Relaxed structures from a DFT study of interstitial H near the interface of amorphous SiO2 on amorphous InGaZnO4

They can include metastable forms and reference structures, such as a clean host or a free molecule. Learned potentials proposed many of the starting structures, and made any amorphous part.

A periodic cell (Ga40HIn40O300Si70Zn40, charge +1), relaxed in HSE06:
491
Lattice="11 11 0 -11 11 0 0 0 26.3236" pbc="T T T"
O -6.285 10.313 0.014
O 7.638 9.95 0.14
O -3.449 9.96 0.126
Si -1.771 10.047 0.082
Si 9.325 10.076 0.086
O -1.29 11.498 0.434
O 9.744 11.549 0.428
O -4.299 12.89 0.403
O 6.729 12.921 0.366
O 1.451 7.551 0.513
O -6.362 14.757 0.537
O 1.537 18.479 0.51
Zn 0.393 5.78 0.586
Zn -2.163 13.13 0.572
Zn 8.834 13.157 0.587
O 4.633 14.737 0.55
Zn 0.422 16.79 0.596
O 2.157 2.498 0.73
Ga -4.771 11.159 0.704
Ga 6.317 11.173 0.662
O 2.161 13.486 0.7
O -8.909 10.44 0.806
O 2.269 10.435 0.812
In -5.667 5.79 0.875
In 5.384 5.8 0.893
O -1.523 6.045 0.983
O -1.485 17.043 0.989
O -4.439 7.46 1.124
O 6.634 7.46 1.112
O -1.154 8.997 1.193
O -1.006 20.041 1.173
In -2.512 7.501 1.944
Ga 0.621 8.656 1.917
In -2.395 18.6 1.866
Ga 0.926 19.719 1.902
Zn 3.011 3.848 1.971
Zn 3.007 14.836 1.959
H 2.999 8.741 2.102
In 1.923 11.965 2.145
O -1.956 3.203 2.197
O 1.025 4.735 2.193
In -9.105 11.993 2.2
O -1.926 14.179 2.178
O 1.065 15.7 2.188
O -4.958 10.768 2.467
O 6.242 10.938 2.454
O 4.337 5.348 2.658
Zn -6.38 9.367 2.723
O 4.313 16.389 2.668
O 2.551 8.303 2.837
O -8.28 8.454 2.827
Ga -0.317 3.592 2.869
Ga -0.289 14.566 2.857
O -0.163 7.425 3.124
O 0.747 10.197 3.075
O -0.015 18.466 3.08
O 0.746 21.241 3.136
Zn 5.161 9.512 3.246
O -4.999 13.804 3.189
O 6.01 13.868 3.21
O 0.43 1.989 3.314
O 3.591 10.759 3.265
O -7.495 10.924 3.333
O 0.466 12.951 3.283
O 3.147 13.418 3.4
O -7.883 13.52 3.449
Zn -3.138 13.456 3.451
Zn 7.86 13.496 3.5
Zn 3.672 6.871 3.736
O -2.875 8.54 3.694
O 8.159 8.548 3.665
Zn 3.655 17.983 3.741
Ga -5.415 15.48 3.795
Ga 5.576 15.545 3.791
O -3.957 5.646 3.922
Zn 0.757 5.88 3.926
Zn -3.616 10.297 3.86
Zn 7.56 10.35 3.942
In 5.015 12.215 3.941
O -3.94 16.563 3.918
Zn 0.812 16.881 3.892
In -5.98 12.186 4.016
Ga -8.752 9.828 4.153
Ga 2.236 9.882 4.161
O 5.131 7.97 4.322
O -5.878 8.202 4.277
O -2.442 11.814 4.252
O 8.563 11.899 4.39
O -0.653 4.498 4.516
O -0.609 15.48 4.493
In -0.365 11.613 4.647
In -0.318 0.622 4.691
In -1.1 8.177 4.827
In -1.025 19.15 4.763
O 2.389 6.115 4.931
Zn 6.884 7.327 4.915
Zn -4.193 7.404 4.919
O 2.425 17.122 4.934
O 5.906 10.571 5.009
Ga -8.43 13.204 5.191
Ga 2.594 13.17 5.17
O -4.863 10.877 5.267
O 1.788 11.505 5.338
In -2.576 4.967 5.396
O -9.234 11.552 5.407
In -2.547 15.896 5.364
O -6.224 15.582 5.452
O 4.783 15.573 5.455
O -3.698 14.146 5.594
O 7.328 14.192 5.623
O -8.357 9.003 5.711
O 2.678 8.967 5.663
O -0.363 9.828 5.717
O -0.435 20.828 5.711
O -2.372 17.919 5.818
O -2.431 6.965 5.885
O -6.729 12.893 5.914
O 4.309 12.851 5.867
Zn -5.972 9.314 5.983
O 0.173 7.002 6.101
Zn 4.94 9.148 6.062
O 0.202 18.008 6.099
O 1.897 14.539 6.206
O 1.887 3.568 6.268
Ga 3.169 4.977 6.292
O -0.86 12.846 6.302
Zn -0.095 14.642 6.35
Ga 3.164 15.97 6.277
O -0.776 1.876 6.372
Zn -0.093 3.696 6.37
In -3.062 12.255 6.37
Ga 1.88 7.513 6.503
In 8.109 12.402 6.499
Ga 1.9 18.52 6.526
Ga -5.347 14.514 6.743
Ga 5.663 14.52 6.746
O 6.246 7.916 6.993
O -4.777 7.957 6.976
In 2.005 10.468 7.246
O -1.537 4.796 7.304
In -8.991 10.478 7.265
O 8.166 10.507 7.328
O -1.531 15.772 7.28
O 3.004 6.389 7.435
O -2.787 10.477 7.376
Ga -0.977 6.632 7.537
O 2.996 17.358 7.452
Ga -0.989 17.626 7.495
Zn -0.931 9.822 7.6
O 4.23 10.133 7.6
O -6.76 10.154 7.58
Ga 4.519 11.953 7.627
O -4.865 12.824 7.619
O 6.164 12.806 7.596
Zn -0.961 20.828 7.583
O -4.405 4.912 7.692
Ga -6.498 11.973 7.659
O -4.396 15.893 7.682
Ga -3.462 8.851 7.893
Ga 7.525 8.878 7.887
O -6.99 14.9 7.907
O 4.01 14.869 7.888
O 1.582 8.611 8.146
O 2.746 12.274 8.078
O -8.263 12.272 8.17
O -1.789 19.135 8.237
O 1.597 19.613 8.176
O -1.767 8.135 8.278
Zn -0.627 12.651 8.346
Zn -0.559 1.675 8.431
Zn -5.299 6.632 8.406
Zn 5.737 6.606 8.43
O -2.504 13.213 8.437
Ga 2.42 3.032 8.476
O -10.685 10.96 8.461
O 0.337 10.98 8.454
O 8.535 13.256 8.487
Ga 2.408 14.01 8.457
Ga -3.032 4.052 8.635
Ga -3.022 15.014 8.601
O 0.574 14.268 8.707
O 0.591 3.28 8.772
O 0.383 6.169 8.793
O 0.361 17.173 8.779
In 2.31 6.98 9.397
Ga -4.208 12.487 9.419
Ga 6.758 12.496 9.433
In 2.292 17.969 9.404
O -6.648 7.641 9.508
O 4.364 7.645 9.505
O -4.145 9.153 9.59
O 6.858 9.182 9.589
Ga -0.21 15.685 9.648
Ga -0.205 4.699 9.682
In -6.25 9.621 9.731
In 4.752 9.624 9.75
O -5.984 11.717 9.688
O 4.995 11.73 9.669
Zn -6.158 15.085 9.842
Zn 4.821 15.094 9.826
O -2.039 4.91 9.944
O -4.365 14.305 9.934
O 6.617 14.314 9.927
O -2.043 15.89 9.918
Zn 0.921 9.654 10.009
Zn 0.918 20.645 10.007
O 3.111 14.005 10.242
O -7.862 14.017 10.266
O -4.691 6.151 10.438
O -4.692 17.145 10.436
O 3.505 5.562 10.567
O 3.507 16.548 10.563
O -8.146 10.126 10.756
O 2.854 10.133 10.753
O -3.335 11.722 10.835
O 7.653 11.734 10.829
In -2.654 9.692 10.918
In 8.347 9.708 10.924
O -0.698 10.359 10.855
O 10.303 10.365 10.867
In -7.839 12.121 11.026
In 3.153 12.125 11.04
O 1.396 7.999 11.089
O 1.389 18.992 11.092
Ga -3.059 5.848 11.237
Ga -3.051 16.832 11.217
O 0.547 4.978 11.342
Ga -6.213 6.733 11.323
Ga 4.787 6.735 11.327
O 0.54 15.968 11.314
O -1.219 2.503 11.449
O -1.222 13.503 11.438
Zn 2.383 4.288 11.532
Zn 2.371 15.28 11.522
O -2.01 7.279 11.686
O -2.014 18.271 11.674
In -3.248 13.644 11.826
In 7.755 13.644 11.838
Ga -0.401 0.897 11.888
Ga -0.409 11.896 11.868
O 1.296 1.591 12.006
O 1.289 12.59 12.007
O -6.244 8.488 12.062
O 4.759 8.498 12.057
O 5.729 13.488 12.345
In 0.143 6.911 12.36
O -5.269 13.495 12.353
In 0.136 17.905 12.351
Zn -0.422 3.841 12.63
O -3.394 4.626 12.575
Zn -0.424 14.836 12.616
O -3.39 15.627 12.57
In -8.296 8.911 12.741
In 2.704 8.913 12.745
O -3.421 9.484 12.826
O 7.579 9.488 12.829
O 4.582 5.716 13.074
O -7.377 12.137 13.087
O 3.62 12.138 13.093
O 4.577 16.71 13.07
O 2.207 6.861 13.386
O -1.063 11.038 13.427
O 9.935 11.035 13.441
O 2.202 17.854 13.379
O 2.477 4.175 13.462
Ga -5.24 9.196 13.536
Ga 5.761 9.198 13.538
Si 5.136 12.543 13.55
O 2.472 15.168 13.453
Zn -2.486 18.894 13.538
Zn -2.48 7.902 13.55
Si -5.864 12.542 13.551
O -0.752 16.494 13.647
O -0.747 5.499 13.662
O -0.585 8.382 13.708
O -5.059 11.132 13.672
O 5.941 11.133 13.676
O -0.592 19.377 13.705
O -9.627 10.119 13.761
O 1.376 10.129 13.762
Zn -3.082 11.191 13.792
Zn 7.918 11.186 13.82
Si 3.135 5.627 13.902
In -5.02 15.229 13.895
In 5.974 15.235 13.896
Si 3.13 16.62 13.894
In 1.93 2.073 14.012
O -2.757 13.092 14.008
In 1.918 13.068 14.017
O 8.244 13.093 14.014
O -0.129 13.687 14.149
O -0.125 2.682 14.152
Si -0.154 9.872 14.16
Si -0.155 20.863 14.165
O -4.331 7.772 14.416
O 6.666 7.773 14.414
O -6.909 9.22 14.519
O 4.089 9.217 14.516
O -5.854 13.55 14.782
O 5.147 13.553 14.779
Si -1.515 2.545 14.983
Si -1.52 13.546 14.979
Si -1.229 5.453 15.203
Si -1.233 16.45 15.19
O -2.334 6.643 15.417
O -2.335 17.641 15.409
O -1.894 4.022 15.54
O -4.632 5.314 15.524
O 3.431 5.645 15.488
O -1.902 15.023 15.532
O -4.635 16.315 15.522
O 3.429 16.638 15.48
Si -3.98 6.737 15.631
Si -3.981 17.737 15.628
O -0.635 10.02 15.717
O -0.63 21.011 15.724
O -8.882 13.005 15.98
O 2.104 12.996 15.986
Si -6.933 9.694 16.085
Si 4.064 9.687 16.085
O 0.043 16.683 16.13
O -1.263 1.539 16.215
O 0.04 5.692 16.151
O -1.264 12.544 16.214
O -5.615 10.604 16.284
O 5.387 10.591 16.281
O -8.245 10.512 16.515
O 2.753 10.507 16.516
O -3.103 10.787 16.468
O 7.9 10.78 16.455
Si -1.494 11.009 16.659
Si 9.509 11.004 16.659
Si 3.598 5.122 17.017
Si 3.597 16.119 17.011
O -4.329 7.4 17.055
O 6.67 7.401 17.053
O 4.237 8.45 17.09
O -6.757 8.457 17.092
Si -8.527 11.994 17.148
O -6.611 14.738 17.071
O 4.388 14.736 17.064
Si 6.514 11.188 17.245
Si 2.471 11.987 17.154
Si -4.488 11.194 17.253
O -4.694 12.788 17.42
O 6.31 12.783 17.396
O 2.1 4.969 17.632
Si 0.585 5.524 17.648
O 2.098 15.965 17.623
Si 0.58 16.516 17.629
Si -5.725 7.497 17.873
Si 5.276 7.497 17.875
Si 4.959 13.524 17.935
O 4.469 6.111 17.963
O -7.217 12.417 18.02
O 3.789 12.412 18.011
Si -6.047 13.529 17.951
O 4.465 17.112 17.955
O -1.078 10.761 18.188
O 9.912 10.769 18.192
O -9.736 11.916 18.215
O 1.274 11.905 18.235
O 0.567 7.011 18.293
O 0.555 18.002 18.274
O -0.4 4.561 18.505
O -0.405 15.548 18.48
O -4.529 10.527 18.726
O 6.475 10.531 18.722
Si -0.081 0.713 19.05
Si -0.082 11.705 19.056
O -0.91 2.081 19.285
O -5.259 8.074 19.321
O 5.74 8.082 19.32
O -0.918 13.071 19.274
O -5.667 14.101 19.424
O 5.352 14.089 19.406
O 2.598 8.13 19.611
O 2.589 19.116 19.588
Si 1.16 7.394 19.729
Si -0.662 14.581 19.747
Si 1.149 18.387 19.71
Si -0.667 3.59 19.766
Si -5.131 9.599 19.893
Si 5.874 9.605 19.893
O -6.656 9.956 20.323
O 4.353 9.969 20.334
O 3.113 14.994 20.428
O 3.091 3.968 20.47
O 0.17 8.399 20.516
O -10.731 11.036 20.462
O 0.249 11.034 20.478
O 0.162 19.398 20.49
O 1.367 6.038 20.567
O 1.35 17.03 20.551
O 0.623 3.543 20.721
O -1.911 4.111 20.689
O 0.646 14.522 20.679
Si -6.324 14.843 20.679
Si 4.693 14.833 20.658
O -1.89 15.115 20.681
Si -7.676 8.827 20.849
O 5.202 5.364 20.878
Si 3.329 8.847 20.87
O 5.249 16.343 20.866
Si 1.761 4.585 21.112
Si 1.771 15.575 21.076
O -4.271 9.775 21.24
O 6.742 9.775 21.235
Si 0.603 9.73 21.343
Si 0.606 20.724 21.321
O -6.967 7.652 21.726
O -8.823 9.586 21.696
O 2.178 9.61 21.71
O 4.041 7.681 21.758
O -6.037 14.007 22.029
O 4.954 13.977 22.002
Si -6.006 6.4 22.057
Si 4.987 6.414 22.082
Si -2.202 3.958 22.27
Si -2.181 14.967 22.264
O 6.468 6.934 22.415
O -4.542 6.956 22.407
O -3.458 14.026 22.517
O 7.526 14.012 22.524
O 1.901 4.755 22.707
O -0.178 9.8 22.736
O 1.91 15.717 22.671
O -0.175 20.803 22.709
O -2.109 8.018 22.833
Si 6.761 10.344 22.766
Si -4.256 10.355 22.766
O -4.918 11.827 22.864
O 6.074 11.806 22.877
O -2.109 19.027 22.855
O -0.87 3.427 23.01
O -2.499 5.396 23.019
Si -4.884 13.423 22.985
Si 6.096 13.405 22.978
O -0.852 14.425 23
O -2.469 16.404 23.012
O -2.678 10.577 23.106
O 8.335 10.59 23.102
Si -3.171 6.875 23.205
Si -3.162 17.872 23.218
O 4.351 16.571 23.322
O 4.343 5.598 23.358
Si -1.577 9.448 23.409
Si 9.438 9.461 23.407
O 6.106 9.32 23.804
O -4.942 9.36 23.812
Si 2.897 5.081 23.916
Si 2.899 16.07 23.876
O -5.21 13.882 24.507
O 5.749 13.88 24.491
Si -0.461 3.461 24.577
Si -0.446 14.444 24.569
O 2.325 17.356 24.694
O 0.706 2.382 24.845
O 2.94 3.707 24.793
O 2.335 6.348 24.777
O -3.453 6.931 24.812
O 0.723 13.359 24.817
O 2.945 14.716 24.781
O -3.444 17.904 24.824
O -1.334 9.377 25
O -1.274 20.417 24.988
O -8.213 9.093 25.062
O 2.835 9.094 25.056
O -8.059 11.928 25.109
O 2.985 11.936 25.071
O -0.141 4.956 25.164
O -0.125 15.93 25.176
O -1.888 3.197 25.334
O -1.874 14.171 25.324
Si 2.221 2.379 25.431
Si 2.239 13.372 25.402
In -2.334 5.284 25.61
In -4.865 8.445 25.6
In 6.17 8.465 25.625
In -2.309 16.267 25.63
Si 2.696 7.607 25.73
Si 2.712 18.581 25.679
Si 3.22 10.496 25.835
Si -7.885 10.483 25.875
O -6.732 7.277 26.143
Si -5.054 14.211 26.077
Si 5.936 14.218 26.055
O 4.835 10.342 26.231
O -4.169 4.578 26.271
O 4.227 7.315 26.28
O -4.129 15.547 26.318

A periodic cell (Ga40HIn40O300Si70Zn40, net moment 1 μB), relaxed in HSE06:
491
Lattice="11 11 0 -11 11 0 0 0 26.3236" pbc="T T T"
Si -1.681 10.079 0.088
Si 9.316 10.082 0.091
O -3.37 9.968 0.176
O 7.627 9.966 0.179
O -1.232 11.55 0.394
O 9.756 11.554 0.407
O -4.256 12.897 0.405
O 6.722 12.901 0.411
O 1.542 7.525 0.502
O 1.56 18.506 0.522
Zn -2.154 2.157 0.59
H 2.516 5.168 0.595
Zn 0.449 5.8 0.597
Zn -2.136 13.154 0.583
O -6.327 14.737 0.564
O 4.657 14.767 0.558
Zn 0.436 16.818 0.595
O 2.166 2.511 0.72
Ga -4.714 11.163 0.717
Ga 6.283 11.161 0.72
O 2.176 13.52 0.724
O -8.836 10.477 0.812
O 2.17 10.48 0.813
In -5.603 5.804 0.913
In 5.38 5.793 0.899
O -1.459 6.056 0.985
O -1.473 17.061 0.991
O -4.342 7.454 1.11
O 6.636 7.453 1.107
O -1.002 9.05 1.169
O -1.005 20.047 1.166
In -2.375 7.601 1.875
Ga 0.92 8.716 1.927
In -2.397 18.61 1.866
Ga 0.928 19.719 1.925
Zn 2.986 3.895 1.978
Zn 2.996 14.884 1.984
O -1.971 3.22 2.188
O 1.002 4.739 2.24
In -9.096 12.019 2.196
In 1.912 12.017 2.198
O -1.944 14.225 2.176
O 1.048 15.74 2.194
O -4.956 10.782 2.475
O 6.043 10.777 2.478
O 4.335 5.413 2.68
Zn -6.392 9.395 2.739
Zn 4.611 9.385 2.745
O 4.318 16.412 2.672
O -8.279 8.474 2.847
O 2.711 8.463 2.846
Ga -0.344 3.598 2.892
Ga -0.31 14.611 2.865
O -0.04 7.486 3.099
O -10.252 10.258 3.115
O 0.747 10.257 3.117
O -0.021 18.486 3.095
O -5.006 13.834 3.197
O 5.979 13.834 3.196
O 0.426 1.999 3.311
O 0.436 13.003 3.304
O 3.508 10.937 3.361
O -7.493 10.95 3.357
O -7.891 13.55 3.431
O 3.117 13.535 3.444
Zn -3.141 13.492 3.458
Zn 7.84 13.49 3.479
O -2.842 8.553 3.651
O 8.161 8.551 3.651
Zn 3.657 6.989 3.756
Ga -5.444 15.508 3.802
Ga 5.541 15.507 3.801
Zn 3.66 17.998 3.756
O -3.996 5.607 3.935
Zn 0.775 5.907 3.941
Zn -3.593 10.304 3.852
Zn 7.405 10.3 3.858
O -3.981 16.609 3.932
Zn 0.801 16.904 3.91
In -5.965 12.203 4.021
In 5.03 12.198 4.025
Ga -8.767 9.863 4.165
Ga 2.231 9.852 4.163
O -2.449 11.843 4.239
O 8.546 11.839 4.247
O -5.863 8.218 4.275
O 5.135 8.211 4.279
O -0.667 4.515 4.523
O -0.642 15.522 4.501
In -0.371 0.617 4.656
In -0.366 11.623 4.65
In -1.061 8.173 4.782
In -1.051 19.164 4.773
O 2.413 6.137 4.946
Zn -4.165 7.4 4.852
Zn 6.838 7.396 4.859
O 2.418 17.139 4.943
Ga -8.453 13.207 5.165
Ga 2.552 13.203 5.177
O -4.836 10.891 5.269
O 6.158 10.886 5.273
In -2.61 4.945 5.398
O -9.272 11.562 5.394
O 1.729 11.561 5.398
In -2.586 15.944 5.379
O -6.243 15.577 5.462
O 4.751 15.574 5.463
O -3.706 14.172 5.599
O 7.286 14.162 5.597
O -8.379 9.018 5.714
O 2.618 9.015 5.716
O -0.457 9.846 5.72
O -0.454 20.838 5.718
O -2.418 6.961 5.829
O -2.409 17.958 5.827
O -6.759 12.877 5.898
O 4.247 12.878 5.909
Zn -5.942 9.317 5.984
Zn 5.056 9.312 5.988
O 0.182 7.015 6.103
O 0.187 18.017 6.106
O -0.9 1.858 6.312
O 1.859 3.561 6.255
Ga 3.145 4.976 6.294
O -0.898 12.864 6.306
O 1.862 14.562 6.258
Zn -0.132 14.656 6.337
Ga 3.143 15.979 6.295
Zn -0.139 3.652 6.35
In -3.075 12.259 6.358
In 7.924 12.255 6.366
Ga 1.886 7.527 6.525
Ga 1.888 18.531 6.524
Ga -5.354 14.532 6.747
Ga 5.635 14.521 6.748
O -4.772 7.957 6.973
O 6.232 7.954 6.972
O -1.56 4.793 7.296
In -9.008 10.489 7.254
In 1.99 10.487 7.256
O -1.553 15.791 7.287
O 2.985 6.377 7.456
Ga -0.99 6.63 7.512
O -2.83 10.521 7.454
O 8.175 10.517 7.455
O 2.99 17.382 7.454
Ga -0.988 17.629 7.509
Zn -0.965 9.834 7.598
O -6.758 10.157 7.566
O 4.24 10.151 7.571
Ga -6.507 11.979 7.642
O -4.882 12.843 7.603
O 6.119 12.837 7.611
Zn -0.961 20.826 7.596
O -4.416 4.91 7.679
Ga 4.494 11.972 7.652
O -4.415 15.916 7.687
Ga -3.475 8.858 7.898
Ga 7.527 8.855 7.9
O -7.015 14.889 7.9
O 3.985 14.892 7.905
O 1.58 8.622 8.186
O -8.267 12.264 8.171
O 2.733 12.263 8.175
O 1.584 19.625 8.185
Zn -0.649 1.654 8.346
O -1.785 8.132 8.258
Zn -0.647 12.659 8.34
O -1.783 19.127 8.261
Zn -5.301 6.63 8.396
Zn 5.703 6.632 8.402
O -2.524 13.232 8.444
O 8.475 13.231 8.45
Ga 2.384 3.021 8.458
O -10.691 10.982 8.451
O 0.308 10.985 8.452
Ga 2.387 14.02 8.464
Ga -3.043 4.031 8.609
Ga -3.039 15.033 8.605
O 0.55 3.26 8.735
O 0.554 14.258 8.741
O 0.359 6.166 8.788
O 0.362 17.165 8.787
In 2.29 6.971 9.406
Ga -4.206 12.492 9.399
Ga 6.793 12.491 9.406
In 2.29 17.973 9.406
O -6.648 7.643 9.505
O 4.351 7.641 9.506
O -4.157 9.13 9.603
O 6.844 9.13 9.604
Ga -0.223 4.682 9.661
In -6.255 9.625 9.71
In 4.745 9.621 9.717
O -5.983 11.719 9.675
O 5.016 11.716 9.681
Ga -0.219 15.683 9.661
Zn -6.182 15.086 9.826
Zn 4.819 15.091 9.831
O -2.055 4.886 9.933
O -4.386 14.309 9.93
O 6.613 14.31 9.933
O -2.053 15.888 9.929
Zn 0.915 9.643 9.992
Zn 0.917 20.645 9.992
O -7.892 14.016 10.251
O 3.111 14.016 10.256
O -4.702 6.138 10.433
O -4.698 17.143 10.436
O 3.496 5.558 10.571
O 3.494 16.56 10.572
O -8.146 10.124 10.746
O 2.853 10.122 10.75
O -3.344 11.729 10.828
O 7.656 11.728 10.834
In -2.662 9.704 10.903
In 8.34 9.703 10.904
O -0.701 10.348 10.86
O 10.3 10.349 10.859
In -7.845 12.12 11.007
In 3.153 12.12 11.011
O 1.387 7.992 11.098
O 1.388 18.994 11.098
Ga -3.066 5.835 11.222
Ga -3.063 16.835 11.221
O 0.534 4.967 11.324
Ga -6.217 6.735 11.318
Ga 4.784 6.732 11.32
O 0.533 15.967 11.326
O -1.226 2.498 11.447
O -1.227 13.498 11.447
Zn 2.369 4.283 11.527
Zn 2.368 15.284 11.529
O -2.013 7.261 11.68
O -2.011 18.261 11.681
In -3.255 13.651 11.812
In 7.747 13.653 11.816
Ga -0.408 0.89 11.864
Ga -0.409 11.889 11.864
O 1.289 1.579 11.999
O 1.289 12.579 12.001
O -6.25 8.483 12.068
O 4.751 8.483 12.066
In 0.132 6.901 12.352
O -5.268 13.495 12.356
O 5.732 13.496 12.358
In 0.134 17.901 12.353
Zn -0.427 3.831 12.622
O -3.394 4.627 12.576
Zn -0.43 14.831 12.622
O -3.392 15.625 12.574
In -8.299 8.908 12.732
In 2.7 8.907 12.733
O -3.426 9.484 12.814
O 7.575 9.483 12.815
O 4.578 5.706 13.074
O -7.379 12.134 13.072
O 3.621 12.135 13.075
O 4.577 16.706 13.074
O 2.202 6.853 13.387
O -1.062 11.033 13.428
O 9.938 11.033 13.427
O 2.202 17.853 13.388
O 2.47 4.167 13.458
Zn -2.486 7.899 13.531
Ga -5.241 9.193 13.531
Ga 5.76 9.193 13.531
Si -5.869 12.538 13.547
Si 5.132 12.539 13.548
O 2.469 15.167 13.46
Zn -2.484 18.898 13.532
O -0.746 5.489 13.658
O -0.593 8.375 13.705
O -5.062 11.13 13.673
O 5.939 11.13 13.672
O -0.745 16.489 13.66
O -0.592 19.375 13.705
O -9.623 10.117 13.762
O 1.376 10.116 13.763
Zn -3.082 11.194 13.77
Zn 7.918 11.194 13.768
Si 3.131 5.618 13.897
In -5.026 15.224 13.892
In 5.972 15.225 13.893
Si 3.131 16.619 13.898
In 1.924 2.061 14.002
O -2.757 13.091 14.011
In 1.923 13.062 14.004
O 8.244 13.09 14.011
O -0.125 2.68 14.152
Si -0.155 9.863 14.157
O -0.126 13.68 14.153
Si -0.155 20.864 14.157
O -4.324 7.772 14.414
O 6.676 7.772 14.414
O -6.906 9.217 14.52
O 4.095 9.216 14.52
O -5.866 13.544 14.781
O 5.135 13.544 14.783
Si -1.516 2.539 14.979
Si -1.518 13.539 14.979
Si -1.229 5.444 15.198
Si -1.228 16.444 15.199
O -2.33 6.634 15.419
O -2.33 17.634 15.418
O -1.893 4.016 15.541
O -4.633 5.312 15.519
O 3.431 5.636 15.484
O -1.894 15.016 15.541
O -4.633 16.311 15.518
O 3.432 16.636 15.485
Si -3.975 6.732 15.625
Si -3.976 17.732 15.625
O -0.629 10.012 15.717
O -0.629 21.012 15.716
O -8.878 12.996 15.972
O 2.12 12.996 15.974
O 0.046 5.681 16.142
Si -6.927 9.688 16.085
Si 4.074 9.689 16.084
O 0.045 16.681 16.145
O -1.261 1.537 16.215
O -1.263 12.537 16.215
O -5.608 10.594 16.289
O 5.393 10.598 16.288
O -8.239 10.507 16.518
O 2.762 10.507 16.517
O -3.095 10.773 16.475
O 7.906 10.775 16.476
Si -1.487 11.001 16.658
Si 9.514 11.001 16.658
Si 3.604 5.119 17.013
Si 3.605 16.119 17.014
O -4.325 7.396 17.051
O 6.676 7.394 17.052
O -6.755 8.452 17.094
O 4.248 8.454 17.094
Si -8.517 11.991 17.143
Si 2.482 11.99 17.145
O -6.601 14.739 17.073
O 4.399 14.738 17.075
Si -4.479 11.188 17.253
Si 6.52 11.19 17.253
O -4.682 12.784 17.407
O 6.317 12.785 17.411
O 2.106 4.964 17.631
Si 0.589 5.513 17.638
O 2.107 15.964 17.632
Si 0.59 16.514 17.64
Si -5.718 7.495 17.872
Si 5.283 7.496 17.872
Si -6.034 13.525 17.943
Si 4.965 13.525 17.946
O 4.471 6.112 17.96
O -7.205 12.415 18.012
O 3.794 12.414 18.013
O 4.473 17.111 17.961
O -1.067 10.759 18.188
O 9.935 10.757 18.186
O -9.719 11.916 18.22
O 1.281 11.913 18.222
O 0.562 6.999 18.288
O 0.564 18 18.288
O -0.392 4.543 18.492
O -0.388 15.543 18.496
O -4.522 10.533 18.731
O 6.478 10.533 18.73
Si -0.066 0.702 19.048
Si -0.066 11.701 19.05
O -0.903 2.066 19.281
O -5.25 8.077 19.318
O 5.752 8.077 19.319
O -0.898 13.066 19.287
O -5.645 14.087 19.418
O 5.35 14.087 19.422
O 2.598 8.113 19.598
O 2.599 19.114 19.6
Si 1.159 7.382 19.722
Si 1.158 18.385 19.723
Si -0.647 3.574 19.757
Si -0.644 14.575 19.761
Si -5.123 9.6 19.894
Si 5.875 9.601 19.893
O -6.649 9.959 20.322
O 4.349 9.958 20.319
O 3.127 3.99 20.456
O 0.174 8.391 20.509
O -10.717 11.03 20.464
O 0.28 11.024 20.465
O 3.123 14.998 20.459
O 0.173 19.397 20.506
O 1.363 6.026 20.561
O 1.358 17.032 20.567
O 0.658 3.52 20.693
O -1.882 4.1 20.684
O 0.658 14.525 20.702
Si -6.29 14.84 20.672
Si 4.705 14.841 20.675
O -1.882 15.103 20.685
O 5.262 5.353 20.864
Si -7.663 8.828 20.857
Si 3.337 8.827 20.855
O 5.261 16.353 20.868
Si 1.782 4.574 21.096
Si 1.78 15.581 21.104
O -4.266 9.768 21.243
O 6.731 9.774 21.242
Si 0.619 9.72 21.334
Si 0.619 20.724 21.333
O -6.944 7.661 21.734
O 4.057 7.66 21.731
O -8.809 9.586 21.706
O 2.191 9.584 21.705
O -6.015 14 22.022
O 4.976 14.001 22.027
Si -5.983 6.406 22.066
Si 5.016 6.405 22.063
Si -2.173 3.961 22.268
Si -2.169 14.966 22.27
O -4.518 6.955 22.415
O 6.479 6.955 22.418
O -3.442 14.023 22.532
O 7.551 14.023 22.53
O 1.918 4.729 22.69
O -0.157 9.804 22.726
O 1.922 15.741 22.698
O -0.159 20.81 22.723
O -2.093 8.031 22.831
Si -4.228 10.356 22.766
Si 6.768 10.361 22.767
O -2.095 19.038 22.832
O -4.905 11.821 22.863
O 6.089 11.824 22.871
O -0.843 3.427 23.007
O -2.46 5.407 22.993
Si -4.871 13.417 22.991
Si 6.122 13.421 22.995
O -0.835 14.439 23.007
O -2.46 16.412 22.993
O -2.648 10.596 23.076
O 8.349 10.603 23.074
Si -3.14 6.875 23.206
Si -3.141 17.88 23.207
O 4.369 5.573 23.322
O 4.373 16.579 23.329
Si -1.557 9.462 23.401
Si 9.441 9.47 23.401
O -4.88 9.355 23.828
O 6.119 9.356 23.826
Si 2.917 5.086 23.889
Si 2.924 16.085 23.898
O -5.202 13.868 24.513
O 5.794 13.879 24.517
Si -0.429 3.461 24.575
Si -0.426 14.47 24.576
O 2.36 6.391 24.692
O 2.371 17.372 24.727
O 0.743 2.381 24.823
O 2.966 3.73 24.792
O -3.412 6.914 24.813
O 0.744 13.39 24.83
O 2.972 14.726 24.793
O -3.412 17.921 24.814
O -1.314 9.402 24.987
O -1.312 20.418 24.986
O -8.163 9.108 25.078
O 2.835 9.117 25.068
O -8.008 11.949 25.101
O 2.994 11.954 25.102
O -0.107 4.952 25.166
O -0.107 15.962 25.171
O -1.856 3.193 25.334
O -1.854 14.199 25.329
Si 2.252 2.39 25.425
Si 2.255 13.395 25.429
In -2.295 5.279 25.638
In -4.802 8.454 25.623
In 6.186 8.455 25.62
In -2.297 16.283 25.638
Si 2.746 7.608 25.695
Si 2.758 18.601 25.711
Si -7.825 10.507 25.877
Si 3.176 10.511 25.874
Si -5.028 14.209 26.082
Si 5.958 14.218 26.087
O -6.69 7.298 26.19
O 4.297 7.294 26.174
O -4.119 4.559 26.308
O -6.22 10.332 26.318
O 4.781 10.329 26.313
O -4.122 15.561 26.297
